Relaxed surfaces of Mn2TiO6 (P42/mnm)

Miller indices refer to the conventional cell with roughly a = 4.5 Å, c = 8.7 Å. A slab's termination, or an adsorbate's site, needn't be the most stable one. Unless it was free, the lattice is the bulk crystal's, which may come from another functional.

A (110) slab (16 Mn, 48 O and 8 Ti atoms), relaxed in r2SCAN:
72
Lattice="6.311 0 0 0 8.6685 0 0 0 26.6732" pbc="T T F"
O 0 2.832 7.331
O 0 5.837 7.331
O 0 0 7.395
Ti 0 4.334 8.341
Mn 0 1.442 8.477
O 1.947 1.474 8.456
O 4.364 1.474 8.456
O 1.999 4.334 8.502
O 4.312 4.334 8.502
Mn 0 7.226 8.477
O 1.947 7.194 8.456
O 4.364 7.194 8.456
Ti 3.155 0.001 8.745
Mn 3.155 2.896 8.743
Mn 3.155 5.773 8.743
O 0 0 9.768
O 0 2.869 9.819
O 0 5.799 9.819
O 3.155 2.865 10.511
O 3.155 5.804 10.511
O 3.155 0 10.559
Ti 0 0 11.625
Mn 0 2.888 11.62
Mn 0 5.78 11.62
O 1.261 1.47 11.737
O 5.05 1.47 11.737
O 1.202 4.334 11.734
O 5.109 4.334 11.734
O 1.261 7.199 11.736
O 5.05 7.199 11.736
Mn 3.155 1.447 11.803
Mn 3.155 7.222 11.803
Ti 3.155 4.334 11.911
O 3.155 0 12.947
O 3.155 2.842 13.019
O 3.155 5.827 13.019
O 0 0 13.726
O 0 2.842 13.654
O 0 5.827 13.654
Ti 0 4.334 14.762
Mn 0 1.447 14.87
O 1.894 1.47 14.937
O 4.417 1.47 14.937
O 1.954 4.334 14.939
O 4.357 4.334 14.939
Mn 0 7.222 14.87
O 1.894 7.199 14.937
O 4.416 7.199 14.937
Ti 3.155 0 15.048
Mn 3.155 2.888 15.054
Mn 3.155 5.78 15.054
O 0 0 16.114
O 0 2.865 16.162
O 0 5.804 16.162
O 3.155 0 16.905
O 3.155 2.869 16.854
O 3.155 5.799 16.854
Ti 0 0.001 17.928
Mn 0 2.896 17.93
Mn 0 5.773 17.93
Mn 3.155 1.442 18.196
O 1.209 1.474 18.217
O 5.102 1.474 18.217
O 1.157 4.334 18.171
O 5.154 4.334 18.171
O 1.209 7.194 18.218
Mn 3.155 7.226 18.196
O 5.102 7.194 18.218
Ti 3.155 4.334 18.332
O 3.155 0 19.279
O 3.155 2.832 19.342
O 3.155 5.837 19.342

A (210) slab (24 Mn, 72 O and 12 Ti atoms, net moment 1.1 μB), relaxed in r2SCAN with the first 48 atoms held:
108
Lattice="8.6685 0 0 0 9.9785 0 0 0 27.2618" pbc="T T F"
O 1.47 2.802 11.341
O 7.198 2.802 11.341
O 4.334 2.865 11.362
O 2.864 7.381 11.547
O 5.804 7.381 11.547
O 0 7.361 11.609
Ti 0 3.991 11.738
Mn 2.886 3.991 11.738
Mn 5.782 3.991 11.738
O 0 0.622 11.867
O 2.864 0.602 11.929
O 5.804 0.602 11.929
O 4.334 5.118 12.113
O 1.47 5.18 12.134
O 7.198 5.18 12.134
Mn 1.448 6.985 12.736
Ti 4.334 6.985 12.736
Mn 7.22 6.985 12.736
O 1.47 8.789 13.337
O 7.198 8.789 13.337
O 4.334 8.852 13.358
O 2.864 3.39 13.542
O 5.804 3.39 13.542
O 0 3.369 13.604
Ti 0 0 13.733
Mn 2.886 0 13.733
Mn 5.782 0 13.733
O 0 6.609 13.862
O 2.864 6.589 13.925
O 5.804 6.589 13.925
O 4.334 1.127 14.109
O 1.47 1.189 14.13
O 7.198 1.189 14.13
Mn 1.448 2.994 14.731
Ti 4.334 2.994 14.731
Mn 7.22 2.994 14.731
O 1.47 4.798 15.333
O 7.198 4.798 15.333
O 4.334 4.86 15.354
O 2.864 9.377 15.538
O 5.804 9.377 15.538
O 0 9.356 15.6
Ti 0 5.987 15.729
Mn 2.886 5.987 15.729
Mn 5.782 5.987 15.729
O 0 2.618 15.858
O 2.864 2.597 15.92
O 5.804 2.597 15.92
O 1.513 0.991 7.204
O 7.159 0.993 7.199
O 4.342 0.96 7.333
O 2.825 5.389 7.613
O 5.843 5.402 7.629
O 0.039 5.434 7.711
Ti 8.666 1.849 7.787
Mn 2.916 1.952 7.846
Mn 5.766 1.964 7.848
O 1.461 3.227 8.034
O 4.336 3.168 8.029
O 7.227 3.237 8.042
Ti 4.348 5.035 8.569
Mn 1.452 4.94 8.655
Mn 7.218 4.954 8.725
O 1.503 6.934 9.254
O 7.181 6.917 9.266
O 4.334 6.973 9.286
O 0.001 1.355 9.6
O 2.863 1.408 9.561
O 5.809 1.411 9.56
O 0.007 4.615 9.928
Ti 0.008 7.882 9.856
Mn 2.9 7.984 9.866
Mn 5.774 7.983 9.863
O 2.848 4.609 9.966
O 5.796 4.593 9.974
O 1.469 9.209 10.048
O 7.204 9.206 10.04
O 4.338 9.161 10.073
Mn 7.222 1.011 10.749
Mn 1.448 1.012 10.751
Ti 4.335 1.038 10.82
O 4.335 7.097 16.073
O 1.461 7.165 16.096
O 7.206 7.164 16.084
Mn 1.444 8.926 16.761
Mn 7.221 8.908 16.765
Ti 4.333 8.882 16.887
O 1.44 0.781 17.526
O 7.178 0.816 17.486
O 4.387 0.851 17.526
O 8.667 5.326 17.538
O 2.87 5.406 17.505
O 5.799 5.41 17.499
Ti 0.013 1.953 17.565
Mn 5.772 2.02 17.627
Mn 2.908 1.979 17.766
O 8.644 8.579 17.823
O 5.842 8.533 17.862
O 2.836 8.563 17.871
O 4.381 3.056 18.336
O 7.196 3.09 18.312
O 1.429 3.076 18.351
Mn 1.424 4.869 18.699
Mn 7.237 4.879 18.694
Ti 4.338 4.893 18.814
O 8.662 4.816 19.798
O 2.824 4.897 19.841
O 5.848 4.948 19.845

A (100) slab (12 Mn, 36 O and 6 Ti atoms), relaxed in r2SCAN:
54
Lattice="4.4625 0 0 0 8.6685 0 0 0 27.6288" pbc="T T F"
O 0.663 1.515 7.297
O 0.663 7.153 7.297
O 0.728 4.334 7.393
Ti 0.164 0 8.197
Mn 0.091 2.909 8.3
Mn 0.091 5.76 8.3
O 3.468 1.461 9.023
O 3.534 4.334 9.034
O 3.468 7.207 9.023
O 1.374 0 9.609
O 1.315 2.866 9.608
O 1.315 5.803 9.608
Mn 2.281 1.443 10.42
Mn 2.281 7.226 10.42
Ti 2.315 4.334 10.506
O 3.121 0 11.254
O 3.165 2.844 11.311
O 3.165 5.824 11.311
O 0.927 1.47 11.837
O 0.927 7.198 11.837
O 0.881 4.334 11.877
Ti 0.057 0 12.663
Mn 0.039 2.882 12.716
Mn 0.039 5.786 12.716
O 3.626 4.334 13.517
O 3.579 1.466 13.568
O 3.579 7.202 13.568
O 1.395 0 14.111
O 1.348 2.868 14.061
O 1.348 5.8 14.061
Mn 2.27 1.452 14.913
Mn 2.27 7.216 14.913
Ti 2.288 4.334 14.966
O 3.113 0 15.751
O 3.158 2.864 15.792
O 3.158 5.804 15.792
O 0.934 1.49 16.318
O 0.934 7.178 16.318
O 0.89 4.334 16.375
Ti 0.084 0 17.123
Mn 0.05 2.891 17.209
Mn 0.05 5.777 17.209
O 3.546 1.469 18.02
O 3.605 4.334 18.02
O 3.547 7.2 18.021
O 1.302 0 18.594
O 1.237 2.873 18.606
O 1.237 5.795 18.606
Mn 2.322 1.425 19.329
Mn 2.322 7.244 19.329
Ti 2.396 4.335 19.432
O 2.96 0 20.236
O 2.894 2.819 20.332
O 2.894 5.85 20.332

A (211) slab (24 Mn, 72 O and 12 Ti atoms), relaxed in r2SCAN:
108
Lattice="9.7497 0 0 4.0851 9.104 0 0 0 27.4012" pbc="T T F"
O 5.896 7.344 7.349
O 6.685 4.683 7.741
O 8.146 2.085 7.831
O 8.773 6.406 7.979
Mn 4.586 7.918 8.398
O 1.031 0.519 8.522
Mn 7.432 3.487 8.51
Ti 7.144 6.733 8.588
O 11.227 5.366 8.725
O 9.076 3.941 8.916
O 12.627 8.168 8.858
Ti 9.745 2.097 8.962
O 1.719 2.748 9.346
O 3.958 4.154 9.297
O 7.674 8.526 9.27
Mn 9.607 5.69 9.445
Mn 2.652 1.046 9.468
O 5.308 7.024 9.697
O 6.626 2.991 9.946
O 4.354 1.547 10.044
Mn 2.311 4.494 10.038
O 10.103 7.401 10.01
O 7.808 5.872 10.236
Mn 9.189 8.981 10.292
Ti 11.916 7.871 10.508
O 9.12 1.737 10.605
O 6.806 0.471 10.747
Ti 4.74 3.386 10.699
O 2.97 6.145 10.739
O 10.423 4.811 10.912
O 1.9 0.643 11.308
O 5.52 5.045 11.383
Mn 7.394 2.117 11.507
Mn 4.619 6.687 11.467
O 3.767 8.376 11.486
O 3.133 3.562 11.599
O 8.614 8.615 11.911
O 8.056 3.829 11.984
Mn 7.22 5.538 11.99
Mn 10.025 0.953 12.129
O 6.303 7.168 12.129
O 5.786 2.419 12.266
O 11.159 7.461 12.597
O 10.637 2.657 12.675
Ti 9.79 4.405 12.661
O 8.86 6.089 12.734
Ti 6.85 8.934 12.793
O 8.315 1.301 12.858
O 3.975 6.331 13.179
O 3.462 1.574 13.362
Mn 2.561 3.219 13.38
O 11.476 4.911 13.427
Mn 9.525 7.75 13.407
O 1.079 0.152 13.598
O 6.629 5.141 13.8
O 5.981 0.382 13.972
Mn 5.147 2.073 14.019
O 4.245 3.719 14.037
Mn 12.018 6.648 13.992
O 7.818 8.066 14.22
O 9.143 3.992 14.541
Ti 4.943 5.462 14.607
Ti 7.668 0.888 14.738
O 6.821 2.636 14.724
O 12.683 8.307 14.665
O 10.384 6.936 14.802
O 1.922 2.873 15.133
Mn 7.433 4.34 15.269
O 5.491 7.229 15.27
O 9.402 1.463 15.415
Mn 4.573 8.858 15.409
O 3.18 5.782 15.488
O 4.574 1.731 15.799
Mn 10.064 3.175 15.892
O 8.026 6.021 15.914
Mn 7.174 7.709 15.933
O 2.188 0.246 16.017
O 5.808 4.649 16.091
O 7.035 0.482 16.486
Ti 2.968 1.906 16.701
O 10.651 4.822 16.652
O 8.823 8.251 16.661
O 8.338 3.556 16.793
Ti 9.627 6.526 16.892
Mn 2.604 5.415 17.107
O 3.985 8.524 17.163
Mn 5.397 0.798 17.361
O 3.354 3.745 17.355
O 11.44 6.995 17.39
O 1.082 2.302 17.453
O 6.486 7.372 17.703
Mn 5.056 4.247 17.932
Mn 11.936 8.706 17.954
O 3.75 1.139 18.102
O 5.989 2.544 18.053
O 4.119 5.87 18.13
Ti 7.712 3.194 18.437
O 8.382 1.352 18.482
O 8.916 6.228 18.542
O 10.316 9.03 18.674
Ti 4.649 7.663 18.811
Mn 10.026 1.805 18.889
O 6.678 4.773 18.878
Mn 7.208 6.478 19.002
O 12.77 7.991 19.42
O 9.312 3.207 19.567
O 1.024 0.609 19.658
O 5.896 7.052 20.05
